Relaxed surfaces of Ni7Ir3 (C2/m)

Miller indices refer to the conventional cell with roughly a = 13.1 Å, b = 3.6 Å, c = 5.2 Å, beta = 101.9°. A slab's termination, or an adsorbate's site, needn't be the most stable one. Unless it was free, the lattice is the bulk crystal's, which may come from another functional.

A (11-2) slab with CH3 added as an adsorbate (CH3Ir15Ni35, net moment 42.5 μB), relaxed in r2SCAN with the first 30 atoms held:
54
Lattice="6.755 0 0 2.8849 8.3918 0 0 0 22.7407" pbc="T T F"
Ir 5.319 3.649 5.937
Ni 1.435 0.286 5.973
Ni 5.791 1.112 5.983
Ir 3.372 1.965 5.98
Ni 0.97 2.814 5.986
Ni 2.852 4.5 5.987
Ni 7.27 5.302 5.969
Ni 4.808 6.181 5.959
Ir 9.148 7.006 5.988
Ni 6.743 7.865 5.984
Ni 2.912 0.579 8.021
Ir 0.5 1.397 7.991
Ni 4.844 2.231 8.044
Ni 2.404 3.083 8.037
Ni 6.781 3.919 8.049
Ir 4.339 4.746 8.035
Ni 1.936 5.596 8.041
Ir 6.293 6.465 7.975
Ni 3.845 7.281 8.057
Ni 8.242 8.102 8.053
Ir 4.382 0.856 10.102
Ni 1.939 1.677 10.117
Ni 6.334 2.501 10.117
Ni 3.885 3.366 10.111
Ir 1.473 4.19 10.12
Ni 5.817 5.014 10.13
Ni 3.367 5.879 10.124
Ni 7.763 6.703 10.124
Ir 5.32 7.524 10.139
Ni 2.916 8.386 10.12
Ni 1.469 0.276 12.202
Ni 5.853 1.092 12.201
Ni 1.014 2.79 12.197
Ir 5.365 3.641 12.191
Ni 2.925 4.468 12.186
Ni 7.296 5.311 12.196
Ni 4.866 6.147 12.185
Ir 2.448 6.988 12.244
Ni 6.783 7.786 12.235
Ir 3.411 1.909 12.266
Ir 0.553 1.402 14.238
Ni 6.853 3.901 14.245
Ni 1.988 5.542 14.225
Ni 3.9 7.275 14.241
Ni 2.958 0.547 14.294
Ni 4.909 2.244 14.269
Ni 2.432 3.093 14.267
Ir 4.383 4.742 14.297
Ir 6.318 6.418 14.347
Ni 8.283 8.109 14.309
C 6.839 7.7 15.974
H 3.297 0.162 16.247
H 7.887 8.054 16.162
H 6.673 6.943 16.751

A (11-2) slab with CH3 added as an adsorbate (CH3Ir15Ni35, net moment 42.2 μB), relaxed in r2SCAN with the first 30 atoms held:
54
Lattice="6.755 0 0 2.8849 8.3918 0 0 0 22.7407" pbc="T T F"
Ir 5.319 3.649 5.937
Ni 1.435 0.286 5.973
Ni 5.791 1.112 5.983
Ir 3.372 1.965 5.98
Ni 0.97 2.814 5.986
Ni 2.852 4.5 5.987
Ni 7.27 5.302 5.969
Ni 4.808 6.181 5.959
Ir 9.148 7.006 5.988
Ni 6.743 7.865 5.984
Ni 2.912 0.579 8.021
Ir 0.5 1.397 7.991
Ni 4.844 2.231 8.044
Ni 2.404 3.083 8.037
Ni 6.781 3.919 8.049
Ir 4.339 4.746 8.035
Ni 1.936 5.596 8.041
Ir 6.293 6.465 7.975
Ni 3.845 7.281 8.057
Ni 8.242 8.102 8.053
Ir 4.382 0.856 10.102
Ni 1.939 1.677 10.117
Ni 6.334 2.501 10.117
Ni 3.885 3.366 10.111
Ir 1.473 4.19 10.12
Ni 5.817 5.014 10.13
Ni 3.367 5.879 10.124
Ni 7.763 6.703 10.124
Ir 5.32 7.524 10.139
Ni 2.916 8.386 10.12
Ni 1.464 0.274 12.181
Ni 5.85 1.079 12.212
Ni 1.011 2.783 12.193
Ir 5.365 3.638 12.19
Ni 2.915 4.47 12.22
Ni 7.296 5.307 12.21
Ni 4.863 6.141 12.17
Ir 2.454 6.98 12.237
Ni 6.788 7.791 12.239
Ir 3.414 1.912 12.257
Ni 2.952 0.542 14.248
Ir 0.574 1.386 14.247
Ni 6.862 3.858 14.241
Ni 3.967 7.287 14.209
Ni 4.909 2.224 14.277
Ni 2.457 3.074 14.275
Ir 4.413 4.737 14.292
Ni 2.013 5.528 14.28
Ir 6.335 6.414 14.333
Ni 8.281 8.147 14.299
C 7.678 6.7 15.946
H 8.48 5.951 16.164
H 8.151 7.694 16.16
H 6.944 6.569 16.751

A (11-2) slab with H added as an adsorbate (HIr15Ni35, net moment 42.6 μB), relaxed in r2SCAN with the first 30 atoms held:
51
Lattice="6.755 0 0 2.8849 8.3918 0 0 0 22.7407" pbc="T T F"
Ir 5.319 3.649 5.937
Ni 1.435 0.286 5.973
Ni 5.791 1.112 5.983
Ir 3.372 1.965 5.98
Ni 0.97 2.814 5.986
Ni 2.852 4.5 5.987
Ni 7.27 5.302 5.969
Ni 4.808 6.181 5.959
Ir 9.148 7.006 5.988
Ni 6.743 7.865 5.984
Ni 2.912 0.579 8.021
Ir 0.5 1.397 7.991
Ni 4.844 2.231 8.044
Ni 2.404 3.083 8.037
Ni 6.781 3.919 8.049
Ir 4.339 4.746 8.035
Ni 1.936 5.596 8.041
Ir 6.293 6.465 7.975
Ni 3.845 7.281 8.057
Ni 8.242 8.102 8.053
Ir 4.382 0.856 10.102
Ni 1.939 1.677 10.117
Ni 6.334 2.501 10.117
Ni 3.885 3.366 10.111
Ir 1.473 4.19 10.12
Ni 5.817 5.014 10.13
Ni 3.367 5.879 10.124
Ni 7.763 6.703 10.124
Ir 5.32 7.524 10.139
Ni 2.916 8.386 10.12
Ni 1.466 0.272 12.194
Ni 5.852 1.096 12.19
Ni 1.013 2.787 12.195
Ir 5.363 3.636 12.197
Ni 2.92 4.466 12.193
Ni 7.296 5.301 12.196
Ni 4.862 6.152 12.192
Ni 6.787 7.793 12.223
Ir 3.409 1.911 12.268
Ir 2.447 6.985 12.251
Ir 0.557 1.388 14.242
Ni 6.853 3.893 14.247
Ni 1.985 5.555 14.249
Ni 2.957 0.545 14.278
Ni 4.9 2.227 14.278
Ni 2.432 3.086 14.27
Ir 4.384 4.737 14.298
Ir 6.317 6.41 14.312
Ni 3.896 7.273 14.257
Ni 8.28 8.128 14.282
H 6.781 7.75 15.281

A (11-2) slab with H added as an adsorbate (HIr15Ni35, net moment 42.4 μB), relaxed in r2SCAN with the first 30 atoms held:
51
Lattice="6.755 0 0 2.8849 8.3918 0 0 0 22.7407" pbc="T T F"
Ir 5.319 3.649 5.937
Ni 1.435 0.286 5.973
Ni 5.791 1.112 5.983
Ir 3.372 1.965 5.98
Ni 0.97 2.814 5.986
Ni 2.852 4.5 5.987
Ni 7.27 5.302 5.969
Ni 4.808 6.181 5.959
Ir 9.148 7.006 5.988
Ni 6.743 7.865 5.984
Ni 2.912 0.579 8.021
Ir 0.5 1.397 7.991
Ni 4.844 2.231 8.044
Ni 2.404 3.083 8.037
Ni 6.781 3.919 8.049
Ir 4.339 4.746 8.035
Ni 1.936 5.596 8.041
Ir 6.293 6.465 7.975
Ni 3.845 7.281 8.057
Ni 8.242 8.102 8.053
Ir 4.382 0.856 10.102
Ni 1.939 1.677 10.117
Ni 6.334 2.501 10.117
Ni 3.885 3.366 10.111
Ir 1.473 4.19 10.12
Ni 5.817 5.014 10.13
Ni 3.367 5.879 10.124
Ni 7.763 6.703 10.124
Ir 5.32 7.524 10.139
Ni 2.916 8.386 10.12
Ni 1.468 0.273 12.189
Ni 5.855 1.092 12.192
Ni 1.013 2.787 12.199
Ir 5.366 3.636 12.2
Ni 2.918 4.466 12.198
Ni 7.301 5.302 12.203
Ni 4.863 6.147 12.184
Ir 2.454 6.982 12.246
Ni 6.795 7.798 12.226
Ir 3.412 1.914 12.263
Ir 0.561 1.379 14.248
Ni 3.935 7.279 14.242
Ni 2.961 0.532 14.262
Ni 4.897 2.212 14.28
Ni 2.439 3.074 14.268
Ni 6.859 3.873 14.251
Ir 4.39 4.733 14.297
Ni 2.008 5.549 14.264
Ir 6.315 6.409 14.3
Ni 8.286 8.131 14.279
H 7.739 6.71 15.233

A (11-2) slab with OH added as an adsorbate (HIr15Ni35O, net moment 42.5 μB), relaxed in r2SCAN with the first 30 atoms held:
52
Lattice="6.755 0 0 2.8849 8.3918 0 0 0 22.7407" pbc="T T F"
Ir 5.319 3.649 5.937
Ni 1.435 0.286 5.973
Ni 5.791 1.112 5.983
Ir 3.372 1.965 5.98
Ni 0.97 2.814 5.986
Ni 2.852 4.5 5.987
Ni 7.27 5.302 5.969
Ni 4.808 6.181 5.959
Ir 9.148 7.006 5.988
Ni 6.743 7.865 5.984
Ni 2.912 0.579 8.021
Ir 0.5 1.397 7.991
Ni 4.844 2.231 8.044
Ni 2.404 3.083 8.037
Ni 6.781 3.919 8.049
Ir 4.339 4.746 8.035
Ni 1.936 5.596 8.041
Ir 6.293 6.465 7.975
Ni 3.845 7.281 8.057
Ni 8.242 8.102 8.053
Ir 4.382 0.856 10.102
Ni 1.939 1.677 10.117
Ni 6.334 2.501 10.117
Ni 3.885 3.366 10.111
Ir 1.473 4.19 10.12
Ni 5.817 5.014 10.13
Ni 3.367 5.879 10.124
Ni 7.763 6.703 10.124
Ir 5.32 7.524 10.139
Ni 2.916 8.386 10.12
Ni 1.463 0.28 12.18
Ni 5.851 1.106 12.178
Ni 1.016 2.787 12.195
Ir 5.376 3.634 12.232
Ni 2.919 4.466 12.197
Ni 7.305 5.293 12.214
Ni 4.85 6.146 12.182
Ni 6.795 7.817 12.204
Ir 3.397 1.944 12.282
Ir 2.439 6.976 12.271
Ir 0.53 1.331 14.23
Ir 6.303 6.469 14.231
Ni 2.957 0.527 14.252
Ni 4.883 2.182 14.286
Ni 2.479 3.02 14.341
Ni 6.799 3.861 14.309
Ir 4.415 4.757 14.3
Ni 1.993 5.636 14.313
Ni 3.904 7.271 14.272
Ni 8.25 8.108 14.277
O 1.509 4.187 15.583
H 1.474 4.154 16.543

A (11-2) slab with OH added as an adsorbate (HIr15Ni35O, net moment 42.7 μB), relaxed in r2SCAN with the first 30 atoms held:
52
Lattice="6.755 0 0 2.8849 8.3918 0 0 0 22.7407" pbc="T T F"
Ir 5.319 3.649 5.937
Ni 1.435 0.286 5.973
Ni 5.791 1.112 5.983
Ir 3.372 1.965 5.98
Ni 0.97 2.814 5.986
Ni 2.852 4.5 5.987
Ni 7.27 5.302 5.969
Ni 4.808 6.181 5.959
Ir 9.148 7.006 5.988
Ni 6.743 7.865 5.984
Ni 2.912 0.579 8.021
Ir 0.5 1.397 7.991
Ni 4.844 2.231 8.044
Ni 2.404 3.083 8.037
Ni 6.781 3.919 8.049
Ir 4.339 4.746 8.035
Ni 1.936 5.596 8.041
Ir 6.293 6.465 7.975
Ni 3.845 7.281 8.057
Ni 8.242 8.102 8.053
Ir 4.382 0.856 10.102
Ni 1.939 1.677 10.117
Ni 6.334 2.501 10.117
Ni 3.885 3.366 10.111
Ir 1.473 4.19 10.12
Ni 5.817 5.014 10.13
Ni 3.367 5.879 10.124
Ni 7.763 6.703 10.124
Ir 5.32 7.524 10.139
Ni 2.916 8.386 10.12
Ni 1.467 0.276 12.179
Ni 5.853 1.106 12.175
Ni 1.017 2.782 12.198
Ir 5.348 3.647 12.21
Ni 2.923 4.467 12.192
Ni 7.315 5.303 12.206
Ni 4.854 6.145 12.195
Ni 6.794 7.809 12.21
Ir 3.402 1.932 12.276
Ir 2.446 6.983 12.254
Ir 0.562 1.351 14.236
Ni 6.817 3.854 14.239
Ir 6.325 6.425 14.234
Ni 3.925 7.284 14.234
Ni 2.975 0.501 14.255
Ni 4.921 2.17 14.262
Ni 2.408 3.032 14.34
Ni 1.939 5.591 14.306
Ni 8.263 8.11 14.272
Ir 4.442 4.739 14.369
O 2.817 4.416 15.695
H 2.932 4.348 16.649
